Relaxed structures: PdSn3 with Pt on 4 of 8 Pd sites and Zn on 12 of 24 Sn sites

The cell and atoms relaxed within their starting symmetry. The learned potential PET-MAD chose the sites of any additives.

The crystal (Pd4Pt4Sn12Zn12), relaxed in r2SCAN:
32
Lattice="8.5906 0.0185 0.0022 -0.0229 8.7025 -0.0078 -2.1412 -2.1858 8.7739" pbc="T T T"
Zn 2.145 0.031 0
Zn 4.311 2.191 0.033
Zn 8.563 2.206 0.053
Pd -0.005 0.016 1.423
Pd 4.298 0.014 1.397
Pd 4.286 4.347 1.401
Pd -0.011 4.359 1.417
Zn -0.023 2.223 2.894
Zn 4.306 2.197 2.873
Sn 4.257 6.55 2.921
Sn 2.151 0.333 3.005
Sn 6.434 0.3 3.018
Sn -0.002 6.53 2.976
Sn 2.166 4.141 3.123
Sn 6.401 4.181 3.132
Sn 4.297 2.124 5.633
Sn -0.01 2.695 5.661
Sn 1.641 -0.016 5.828
Sn 6.958 -0.002 5.842
Sn -0.018 5.839 5.81
Sn 4.283 6.535 5.762
Zn 2.486 4.324 5.898
Zn 6.082 4.337 5.914
Pt 2.152 2.161 7.338
Pt 6.431 2.176 7.349
Pt 2.125 6.521 7.346
Pt 6.433 6.537 7.36
Zn 2.167 4.332 8.68
Zn 6.403 4.353 8.707
Zn 4.303 -2.141 8.768
Zn 4.294 2.144 8.761
Zn -0.007 2.155 8.757
